Relaxed structures: Fm-3m SrF2(110) on P4mm BaTiO3(110)

3 cells of SrF2(110) on 3 of BaTiO3(110), with [1-1-2] along [1-11]; the film is strained by −1.1% and −2.6% in the plane and +1.7% along its normal. The learned potential PET-MAD placed the film on the substrate, for up to three pairs of terminations. DFT then relaxed up to 6 Å on each side of the interface, with the rest of the substrate held and the rest of the film rigid, and the same atoms of each slab alone.

The interface (21 Ba, 54 F, 63 O, 27 Sr and 21 Ti atoms), relaxed in r2SCAN+rVV10:
186
Lattice="4.0379 5.6231 0 -8.0758 5.6231 0 0 0 51.2" pbc="T T F"
O -6.103 7.019 6.72
O -2.065 7.019 6.72
O 1.973 7.019 6.72
Ba -4.04 5.618 7.742
Ba -0.002 5.618 7.742
Ba -4.04 11.241 7.742
O -4.111 2.929 7.903
O -0.074 2.929 7.903
O -4.111 8.552 7.903
Ti -1.979 2.592 7.984
Ti -6.017 8.215 7.984
Ti -1.979 8.215 7.984
O -6.12 4.353 9.227
O -2.082 4.353 9.227
O 1.956 4.353 9.227
O -2.053 1.456 9.391
O -6.091 7.079 9.391
O -2.053 7.079 9.391
Ba 0.016 2.79 10.74
Ti -5.972 5.542 10.697
Ti -1.935 5.542 10.697
Ti 2.103 5.542 10.697
O -4.129 5.612 10.695
O -0.091 5.612 10.695
O 3.947 5.612 10.695
Ba -4.022 8.413 10.74
Ba 0.016 8.413 10.74
O -2.063 4.217 12.123
O 1.974 4.217 12.123
O -6.101 7.029 12.123
O -2.063 7.029 12.123
O 1.974 7.029 12.123
O -2.063 9.841 12.123
Ti -1.951 2.812 13.529
O -0.085 2.812 13.529
Ba -8.063 5.623 13.529
Ba -4.025 5.623 13.529
Ba 0.013 5.623 13.529
Ti -5.989 8.435 13.529
O -4.123 8.435 13.529
Ti -1.951 8.435 13.529
O -0.085 8.435 13.529
O -2.063 4.217 14.934
O 1.974 4.217 14.934
O -6.101 7.029 14.934
O -2.063 7.029 14.934
O 1.974 7.029 14.934
O -2.063 9.841 14.934
Ba -4.025 2.812 16.34
Ba 0.013 2.812 16.34
Ti -5.989 5.623 16.34
O -4.123 5.623 16.34
Ti -1.951 5.623 16.34
O -0.085 5.623 16.34
Ti 2.087 5.623 16.34
O 3.953 5.623 16.34
Ba -4.025 8.435 16.34
O -2.063 4.217 17.746
O 1.974 4.217 17.746
O -6.101 7.029 17.746
O -2.063 7.029 17.746
O 1.974 7.029 17.746
O -2.063 9.841 17.746
Ti -1.951 2.812 19.152
O -0.085 2.812 19.152
Ba -8.063 5.623 19.152
Ba -4.025 5.623 19.152
Ba 0.013 5.623 19.152
Ti -5.989 8.435 19.152
O -4.123 8.435 19.152
Ti -1.951 8.435 19.152
O -0.085 8.435 19.152
O -6.108 7.082 20.527
O -2.075 1.453 20.561
O -2.065 4.236 20.598
O 1.975 4.257 20.552
O -2.059 7.041 20.552
O -2.053 9.854 20.567
Ti 2.118 5.553 21.948
Ba -4.009 8.432 21.934
Ba -4.036 2.818 21.964
Ba 0.015 2.804 21.959
Ti -5.987 5.577 22.001
O -4.117 5.649 21.992
Ti -1.953 5.602 21.964
O -0.1 5.64 21.989
O 3.952 5.653 21.962
O 1.964 4.28 23.325
O -6.108 7.097 23.31
O -2.044 7.088 23.329
O -6.119 4.356 23.387
O 1.988 7.023 23.415
O -2.082 4.327 23.489
Ti -1.995 2.672 24.715
Ti -5.904 8.328 24.698
O -4.065 8.478 24.671
O -4.137 2.921 24.778
Ba 0.027 5.589 24.765
Ti -1.993 8.281 24.778
O -0.132 2.933 24.894
Ba -4.026 5.6 24.855
Ba 0.005 0.025 25.006
F 2.021 4.293 26.027
O -2.016 7.022 26.032
O -6.08 7.108 25.999
O -2.232 1.762 26.23
F -2.077 9.777 26.26
Sr 0.734 3.142 27.644
Sr -0.203 7.678 27.594
F -3.66 4.42 27.77
F 0.088 0.832 27.933
F -0.433 5.228 27.876
Sr -5.665 5.734 28.051
F -5.193 7.983 28.347
Sr -2.18 4.744 29.722
F -1.641 7.233 29.711
F -2.96 2.295 29.768
F -0.291 3.152 29.909
Sr -1.007 0.836 30.039
F -6.935 5.034 30.004
F 2.307 4.233 30.06
F -4.255 6.014 30.072
Sr -3.762 8.405 30.101
F -1.011 5.154 31.907
Sr -0.286 7.493 31.932
F 0.358 1.311 32.019
Sr 0.99 3.706 32.014
F -3.583 4.165 31.979
Sr -5.641 5.546 32.06
F 1.694 6.086 32.069
F -5.043 7.927 32.085
F -2.33 8.825 32.073
Sr -0.974 0.891 34.092
F -3.011 2.282 34.092
F -0.282 3.249 34.092
F 2.372 4.156 34.092
Sr -2.32 4.64 34.092
F -7.011 5.124 34.092
F -4.357 6.031 34.092
F -1.628 6.998 34.092
Sr -3.666 8.389 34.092
F 0.354 1.345 36.168
Sr 1.045 3.703 36.168
F -3.647 4.187 36.168
F -0.992 5.094 36.168
Sr -5.685 5.577 36.168
F 1.737 6.061 36.168
Sr -0.301 7.452 36.168
F -4.992 7.935 36.168
F -2.338 8.842 36.168
Sr -0.974 0.891 38.244
F -3.011 2.282 38.244
F -0.282 3.249 38.244
F 2.372 4.156 38.244
Sr -2.32 4.64 38.244
F -7.011 5.124 38.244
F -4.357 6.031 38.244
F -1.628 6.998 38.244
Sr -3.666 8.389 38.244
F 0.351 1.343 40.332
Sr 1.045 3.703 40.299
F -3.64 4.187 40.331
F -0.995 5.092 40.332
Sr -5.685 5.577 40.299
F 1.744 6.061 40.331
Sr -0.301 7.452 40.299
F -4.986 7.936 40.331
F -2.341 8.84 40.332
F -3.011 2.28 42.369
F -0.281 3.244 42.371
F 2.372 4.154 42.369
F -7.011 5.119 42.371
F -4.357 6.028 42.369
F -1.627 6.993 42.371
Sr -0.974 0.887 42.453
Sr -2.32 4.636 42.453
Sr -3.666 8.385 42.453
Sr 1.046 3.697 44.323
Sr -5.683 5.571 44.323
Sr -0.3 7.446 44.323
F 0.431 1.362 44.461
F -3.716 4.16 44.458
F -0.915 5.11 44.461
F 1.668 6.034 44.458
F -5.062 7.909 44.458
F -2.261 8.859 44.461

The strained slab of Fm-3m SrF2(110) alone (54 F and 27 Sr atoms), relaxed in r2SCAN+rVV10:
81
Lattice="4.0379 5.6231 0 -8.0758 5.6231 0 0 0 30.24" pbc="T T F"
F 0.452 1.345 6.828
F -3.694 4.143 6.826
F -0.895 5.093 6.826
F 1.691 6.017 6.829
F -5.04 7.891 6.826
F -2.24 8.842 6.827
Sr 1.069 3.68 6.967
Sr -5.661 5.554 6.967
Sr -0.276 7.429 6.967
Sr -0.95 0.871 8.833
Sr -2.297 4.62 8.83
Sr -3.644 8.368 8.83
F -2.986 2.263 8.918
F -0.258 3.228 8.918
F 2.397 4.137 8.918
F -6.987 5.101 8.918
F -4.333 6.012 8.917
F -1.605 6.976 8.918
F 0.371 1.325 10.958
Sr 1.067 3.685 10.991
F -3.62 4.169 10.96
F -0.974 5.074 10.96
Sr -5.662 5.559 10.991
F 1.764 6.043 10.96
Sr -0.279 7.433 10.991
F -4.966 7.917 10.96
F -2.32 8.822 10.959
Sr -0.952 0.874 13.045
F -2.99 2.264 13.045
F -0.26 3.232 13.045
F 2.394 4.139 13.045
Sr -2.298 4.622 13.045
F -6.99 5.106 13.045
F -4.336 6.013 13.045
F -1.606 6.981 13.045
Sr -3.644 8.371 13.045
F 0.375 1.327 15.121
Sr 1.067 3.685 15.121
F -3.625 4.169 15.121
F -0.971 5.076 15.121
Sr -5.663 5.56 15.121
F 1.759 6.043 15.121
Sr -0.279 7.434 15.121
F -4.971 7.918 15.121
F -2.317 8.825 15.121
Sr -0.952 0.874 17.198
F -2.99 2.264 17.197
F -0.26 3.232 17.197
F 2.394 4.139 17.197
Sr -2.298 4.622 17.198
F -6.99 5.106 17.197
F -4.336 6.013 17.197
F -1.606 6.981 17.197
Sr -3.644 8.371 17.198
F 0.373 1.325 19.285
Sr 1.067 3.685 19.252
F -3.618 4.169 19.284
F -0.973 5.074 19.285
Sr -5.663 5.56 19.252
F 1.765 6.044 19.284
Sr -0.279 7.434 19.252
F -4.964 7.918 19.284
F -2.319 8.823 19.285
F -2.99 2.262 21.323
F -0.26 3.227 21.324
F 2.394 4.136 21.323
F -6.989 5.101 21.324
F -4.336 6.011 21.323
F -1.606 6.975 21.324
Sr -0.952 0.87 21.407
Sr -2.298 4.619 21.407
Sr -3.644 8.367 21.407
Sr 1.068 3.679 23.276
Sr -5.662 5.554 23.276
Sr -0.278 7.428 23.276
F 0.452 1.344 23.415
F -3.695 4.142 23.412
F -0.894 5.093 23.415
F 1.689 6.017 23.412
F -5.04 7.891 23.412
F -2.24 8.842 23.415
